Relaxed structures: TiN(001) on Si-ended La2SiO5(010) (X1 oxyorthosilicate structure)

The metal film is strained to fit the substrate, and the learned potential PET-MAD placed it. DFT then relaxed the substrate's upper half and the film's two nearest planes, with the rest of the film rigid.

The substrate's slab alone (32 La, 80 O and 16 Si atoms), relaxed in r2SCAN+rVV10:
128
Lattice="7.0313 0 0 1.126 17.612 0 0 0 33.4488" pbc="T T F"
O 0.143 1.628 5.527
O 2.552 3.244 5.532
La 7.262 4.058 5.5
O 5.361 5.213 5.526
O 4.222 10.434 5.527
O 6.63 12.05 5.532
La 4.309 12.864 5.5
O 2.408 14.02 5.526
La 2.354 1.111 5.811
La 6.432 9.917 5.811
O 1.194 8.275 6.487
O 5.273 17.081 6.487
La 3.935 4.529 7.015
La 0.982 13.335 7.015
O 1.504 5.578 7.096
O 5.582 14.384 7.096
La 5.957 1.136 7.429
La 3.005 9.942 7.429
O 6.211 3.433 7.473
O 3.258 12.239 7.473
Si 1.456 7.134 7.601
Si 5.534 15.94 7.601
O 3.751 1.999 7.805
O 0.798 10.805 7.805
O 1.385 1.006 8.055
O 5.463 9.812 8.055
O 2.86 7.541 8.376
O 6.939 16.347 8.376
O 7.349 7.122 8.813
O 4.396 15.928 8.813
Si 2.566 1.809 8.922
Si 6.645 10.615 8.922
La 7.137 4.657 9.191
O 4.874 5.478 9.228
La 4.184 13.463 9.191
O 1.921 14.284 9.228
O 2.184 3.332 9.354
O 6.262 12.138 9.354
La 5.084 7.829 9.542
La 2.131 16.635 9.542
O 6.316 0.836 10.131
O 3.363 9.642 10.131
O 2.873 0.88 10.206
O 6.952 9.687 10.206
La 1.556 7.848 10.911
La 5.635 16.654 10.911
O 5.946 3.371 11.02
La 3.622 4.504 10.999
O 2.994 12.177 11.02
La 7.7 13.31 10.999
O 1.389 5.478 11.103
O 5.468 14.284 11.103
Si 6.129 1.794 11.424
Si 3.176 10.6 11.424
O 3.756 7.014 11.508
O 7.834 15.82 11.508
O 6.229 7.628 11.762
O 3.276 16.434 11.762
O 4.873 1.211 12.289
O 1.92 10.017 12.289
O 0.327 1.808 12.521
O 4.405 10.614 12.521
Si 4.974 7.032 12.609
Si 2.021 15.838 12.609
O 2.732 3.411 12.949
La 0.471 4.353 12.978
O 5.166 5.467 13.022
O 6.813 12.214 12.95
La 4.551 13.16 12.977
O 2.213 14.273 13.023
La 2.555 1.003 13.065
La 6.635 9.809 13.063
O 1.083 7.898 13.875
O 4.683 7.954 13.888
O 5.166 16.707 13.881
O 1.734 16.761 13.888
La 6.093 1.166 14.711
La 3.141 9.975 14.706
O 6.27 3.553 14.782
La 3.974 4.203 14.815
O 1.841 5.493 14.824
O 3.316 12.353 14.776
La 1.024 13.005 14.819
O 5.925 14.298 14.821
O 1.429 1.218 15.224
Si 1.471 7.052 15.185
O 5.511 10.026 15.219
Si 5.556 15.856 15.188
O 3.87 1.744 15.372
O 0.921 10.537 15.389
O 2.643 7.843 16.03
O 6.73 16.645 16.032
Si 2.523 1.705 16.303
O 7.311 6.888 16.32
La 5.047 7.529 16.287
Si 6.597 10.507 16.309
O 4.366 15.687 16.322
La 2.106 16.329 16.289
O 4.854 5.235 16.802
O 1.913 14.032 16.8
O 2.458 3.221 16.877
La 7.299 4.433 16.917
O 6.547 12.025 16.882
La 4.362 13.241 16.912
O 6.655 1.963 17.078
O 3.736 10.774 17.076
O 2.438 0.591 17.51
O 6.482 9.391 17.516
O 2.051 5.613 18.46
La 1.672 7.955 18.463
O 4.379 8.015 18.472
O 6.165 14.409 18.471
La 5.778 16.749 18.479
O 1.452 16.842 18.464
La 3.784 4.301 18.622
La 0.852 13.077 18.624
Si 6.417 2.095 18.688
Si 3.455 10.911 18.676
O 6.196 3.711 18.914
O 3.267 12.527 18.913
Si 1.534 0.213 18.968
Si 5.583 9.004 18.976
O 2.103 10.168 19.107
O 5.117 1.303 19.184
O 0.827 1.617 19.426
O 4.857 10.39 19.453
O 6.746 8.273 19.759
O 3.811 17.083 19.759

The substrate's slab alone (32 La, 80 O and 16 Si atoms), relaxed in r2SCAN+rVV10:
128
Lattice="7.0313 0 0 1.126 17.612 0 0 0 33.4488" pbc="T T F"
O 0.143 1.628 5.527
O 2.552 3.244 5.532
La 7.262 4.058 5.5
O 5.361 5.213 5.526
O 4.222 10.434 5.527
O 6.63 12.05 5.532
La 4.309 12.864 5.5
O 2.408 14.02 5.526
La 2.354 1.111 5.811
La 6.432 9.917 5.811
O 1.194 8.275 6.487
O 5.273 17.081 6.487
La 3.935 4.529 7.015
La 0.982 13.335 7.015
O 1.504 5.578 7.096
O 5.582 14.384 7.096
La 5.957 1.136 7.429
La 3.005 9.942 7.429
O 6.211 3.433 7.473
O 3.258 12.239 7.473
Si 1.456 7.134 7.601
Si 5.534 15.94 7.601
O 3.751 1.999 7.805
O 0.798 10.805 7.805
O 1.385 1.006 8.055
O 5.463 9.812 8.055
O 2.86 7.541 8.376
O 6.939 16.347 8.376
O 7.349 7.122 8.813
O 4.396 15.928 8.813
Si 2.566 1.809 8.922
Si 6.645 10.615 8.922
La 7.137 4.657 9.191
O 4.874 5.478 9.228
La 4.184 13.463 9.191
O 1.921 14.284 9.228
O 2.184 3.332 9.354
O 6.262 12.138 9.354
La 5.084 7.829 9.542
La 2.131 16.635 9.542
O 6.316 0.836 10.131
O 3.363 9.642 10.131
O 2.873 0.88 10.206
O 6.952 9.687 10.206
La 1.556 7.848 10.911
La 5.635 16.654 10.911
O 5.946 3.371 11.02
La 3.622 4.504 10.999
O 2.994 12.177 11.02
La 7.7 13.31 10.999
O 1.389 5.478 11.103
O 5.468 14.284 11.103
Si 6.129 1.794 11.424
Si 3.176 10.6 11.424
O 3.756 7.014 11.508
O 7.834 15.82 11.508
O 6.229 7.628 11.762
O 3.276 16.434 11.762
O 4.873 1.211 12.289
O 1.92 10.017 12.289
O 0.327 1.808 12.521
O 4.405 10.614 12.521
Si 4.974 7.032 12.609
Si 2.021 15.838 12.609
O 2.737 3.406 12.946
O 6.816 12.211 12.946
La 0.471 4.35 12.976
O 5.164 5.468 13.023
La 4.55 13.156 12.976
O 2.211 14.274 13.023
La 2.561 1.004 13.056
La 6.639 9.81 13.056
O 1.094 7.897 13.86
O 4.686 7.958 13.885
O 5.172 16.703 13.86
O 1.733 16.764 13.885
La 6.091 1.167 14.703
La 3.138 9.973 14.703
O 6.263 3.549 14.776
La 3.973 4.194 14.817
O 1.836 5.488 14.814
O 3.311 12.355 14.776
La 1.02 13 14.817
O 5.915 14.294 14.814
O 1.428 1.227 15.206
Si 1.47 7.05 15.172
O 5.506 10.033 15.206
Si 5.549 15.856 15.172
O 3.869 1.726 15.393
O 0.916 10.532 15.393
O 2.642 7.837 16.022
O 6.72 16.643 16.022
Si 2.507 1.7 16.305
O 7.308 6.893 16.306
La 5.041 7.525 16.281
Si 6.586 10.506 16.305
O 4.355 15.699 16.306
La 2.088 16.331 16.281
O 4.854 5.231 16.797
O 1.901 14.037 16.797
O 2.46 3.217 16.881
La 7.304 4.44 16.915
O 6.539 12.023 16.881
La 4.351 13.246 16.915
O 6.687 1.969 17.07
O 3.734 10.775 17.07
O 2.379 0.584 17.51
O 6.458 9.39 17.51
O 2.036 5.598 18.441
La 1.66 7.945 18.45
O 6.115 14.404 18.441
La 5.738 16.751 18.45
O 4.36 8.008 18.465
O 1.407 16.814 18.465
La 3.776 4.278 18.614
La 7.855 13.084 18.614
Si 6.387 2.101 18.667
Si 3.435 10.907 18.667
O 6.197 3.717 18.907
O 3.245 12.523 18.907
Si 1.484 0.193 18.97
Si 5.562 8.999 18.97
O 5.031 1.357 19.087
O 2.078 10.163 19.087
O 0.753 1.575 19.453
O 4.831 10.381 19.453
O 6.736 8.275 19.747
O 3.783 17.081 19.747

The strained film alone (52 N and 52 Ti atoms), relaxed in r2SCAN+rVV10:
104
Lattice="7.0313 0 0 1.126 17.612 0 0 0 33.4488" pbc="T T F"
N 3.44 0.688 21.953
N 6.231 2.042 21.953
N 1.991 3.397 21.953
N 4.782 4.752 21.953
N 0.542 6.107 21.953
N 3.333 7.461 21.953
N 6.124 8.816 21.953
N 1.883 10.171 21.953
N 4.674 11.526 21.953
N 7.465 12.88 21.953
N 3.225 14.235 21.953
N 6.016 15.59 21.953
N 1.775 16.945 21.953
Ti 5.56 0.008 22.108
Ti 1.32 1.363 22.108
Ti 4.111 2.717 22.108
Ti 6.902 4.072 22.108
Ti 2.662 5.427 22.108
Ti 5.453 6.782 22.108
Ti 1.212 8.137 22.108
Ti 4.003 9.491 22.108
Ti 6.794 10.846 22.108
Ti 2.554 12.201 22.108
Ti 5.345 13.556 22.108
Ti 1.104 14.91 22.108
Ti 3.895 16.265 22.108
N 5.559 0.009 24.064
Ti 3.438 0.686 24.086
N 1.319 1.364 24.064
Ti 6.229 2.041 24.086
N 4.11 2.719 24.064
Ti 1.989 3.395 24.086
N 6.901 4.073 24.064
Ti 4.78 4.75 24.086
N 2.661 5.428 24.064
Ti 0.539 6.105 24.086
N 5.452 6.783 24.064
Ti 3.33 7.46 24.086
N 1.211 8.138 24.064
Ti 6.121 8.815 24.086
N 4.002 9.492 24.064
Ti 1.881 10.169 24.086
N 6.793 10.847 24.064
Ti 4.672 11.524 24.086
N 2.553 12.202 24.064
Ti 7.463 12.879 24.086
N 5.344 13.557 24.064
Ti 3.222 14.234 24.086
N 1.103 14.912 24.064
Ti 6.013 15.588 24.086
N 3.894 16.266 24.064
Ti 1.773 16.943 24.086
Ti 5.561 0.01 26.161
N 3.441 0.687 26.161
Ti 1.321 1.365 26.161
N 6.232 2.042 26.161
Ti 4.112 2.719 26.161
N 1.992 3.397 26.161
Ti 6.903 4.074 26.161
N 4.782 4.752 26.161
Ti 2.662 5.429 26.161
N 0.542 6.106 26.161
Ti 5.453 6.784 26.161
N 3.333 7.461 26.161
Ti 1.213 8.138 26.161
N 6.124 8.816 26.161
Ti 4.004 9.493 26.161
N 1.884 10.171 26.161
Ti 6.795 10.848 26.161
N 4.675 11.525 26.161
Ti 2.555 12.203 26.161
N 7.466 12.88 26.161
Ti 5.345 13.557 26.161
N 3.225 14.235 26.161
Ti 1.105 14.912 26.161
N 6.016 15.59 26.161
Ti 3.896 16.267 26.161
N 1.776 16.944 26.161
N 5.561 0.01 28.273
Ti 3.441 0.687 28.273
N 1.321 1.365 28.273
Ti 6.232 2.042 28.273
N 4.112 2.719 28.273
Ti 1.992 3.397 28.273
N 6.903 4.074 28.273
Ti 4.782 4.752 28.273
N 2.662 5.429 28.273
Ti 0.542 6.106 28.273
N 5.453 6.784 28.273
Ti 3.333 7.461 28.273
N 1.213 8.138 28.273
Ti 6.124 8.816 28.273
N 4.004 9.493 28.273
Ti 1.884 10.171 28.273
N 6.795 10.848 28.273
Ti 4.675 11.525 28.273
N 2.555 12.203 28.273
Ti 7.466 12.88 28.273
N 5.345 13.557 28.273
Ti 3.225 14.235 28.273
N 1.105 14.912 28.273
Ti 6.016 15.59 28.273
N 3.896 16.267 28.273
Ti 1.776 16.944 28.273
